Relaxed crystal structures

SrTaO2N (Ima2), relaxed in r2SCAN:
{"group": "Ima2", "cell": {"a": 7.995, "b": 5.748, "c": 5.77}, "sites": [["Sr", "4a", 0, 0, 0.5], ["Ta", "4b", 0.25, 0.0154, -0.0011], ["O", "4a", 0, 0, -0.0338], ["N", "4b", 0.25, 0.2275, 0.2472], ["O", "4b", 0.25, 0.7772, 0.6856]]}

SrHgHf2O6 (R32), relaxed in r2SCAN:
{"group": "R32", "cell": {"a": 5.703, "c": 14.24}, "sites": [["Sr", "3a", 0, 0, 0], ["Hg", "3b", 0, 0, 0.5], ["Hf", "6c", 0, 0, 0.252], ["O", "9d", 0.4301, 0, 0], ["O", "9e", 0.5983, 0, 0.5]]}

SrCdHf2O6 (R3), relaxed in r2SCAN:
{"group": "R3", "cell": {"a": 5.675, "c": 14.242}, "sites": [["Sr", "3a", 0, 0, 0.262], ["Cd", "3a", 0, 0, 0.7765], ["Hf", "3a", 0, 0, 0.0058], ["Hf", "3a", 0, 0, 0.5054], ["O", "9b", 0.4352, 0.0088, 0.2484], ["O", "9b", 0.6058, 0.0043, 0.7501]]}

SrLu2HfO6 (R3), relaxed in r2SCAN:
{"group": "R3", "cell": {"a": 5.679, "c": 14.907}, "sites": [["Sr", "3a", 0, 0, 0.272], ["Lu", "3a", 0, 0, 0.7936], ["Lu", "3a", 0, 0, 0.008], ["Hf", "3a", 0, 0, 0.4997], ["O", "9b", 0.4287, 0.0151, 0.2344], ["O", "9b", 0.6465, 0.0245, 0.7437]]}

SrLu2HfO6 (R3), relaxed in r2SCAN:
{"group": "R3", "cell": {"a": 5.738, "c": 14.532}, "sites": [["Sr", "3a", 0, 0, 0.272], ["Lu", "3a", 0, 0, 0.7963], ["Hf", "3a", 0, 0, 0.0105], ["Lu", "3a", 0, 0, 0.5071], ["O", "9b", 0.4336, 0.0343, 0.2442], ["O", "9b", 0.6296, -0.0038, 0.7469]]}

SrPbLu2O6 (R3), relaxed in r2SCAN:
{"group": "R3", "cell": {"a": 5.776, "c": 15.003}, "sites": [["Sr", "3a", 0, 0, 0.272], ["Lu", "3a", 0, 0, 0.7907], ["Lu", "3a", 0, 0, 0.0058], ["Pb", "3a", 0, 0, 0.498], ["O", "9b", 0.4253, 0.03, 0.2323], ["O", "9b", 0.65, 0.0185, 0.739]]}

SrPbLu2O6 (R3), relaxed in r2SCAN:
{"group": "R3", "cell": {"a": 5.777, "c": 15.168}, "sites": [["Sr", "3a", 0, 0, 0.272], ["Pb", "3a", 0, 0, 0.7934], ["Lu", "3a", 0, 0, 0.0028], ["Lu", "3a", 0, 0, 0.4981], ["O", "9b", 0.4203, 0.0309, 0.2307], ["O", "9b", 0.6609, 0.0172, 0.7361]]}

SrHf3O4N2 (P1), relaxed in r2SCAN:
{"group": "P1", "cell": {"a": 5.841, "b": 5.871, "c": 5.909, "alpha": 56.35, "beta": 56.74, "gamma": 57.05}, "sites": [["Sr", "1a", 0.272, 0.272, 0.272], ["Hf", "1a", 0.8255, 0.7929, 0.7965], ["Hf", "1a", 0.0187, 0.0141, 0.0297], ["Hf", "1a", 0.5144, 0.5052, 0.4902], ["O", "1a", 0.69, 0.828, 0.2235], ["O", "1a", 0.2251, 0.6854, 0.824], ["O", "1a", 0.8252, 0.2129, 0.6929], ["O", "1a", 0.4125, 0.0954, 0.7497], ["N", "1a", 0.764, 0.3949, 0.1108], ["N", "1a", 0.1162, 0.7329, 0.4055]]}
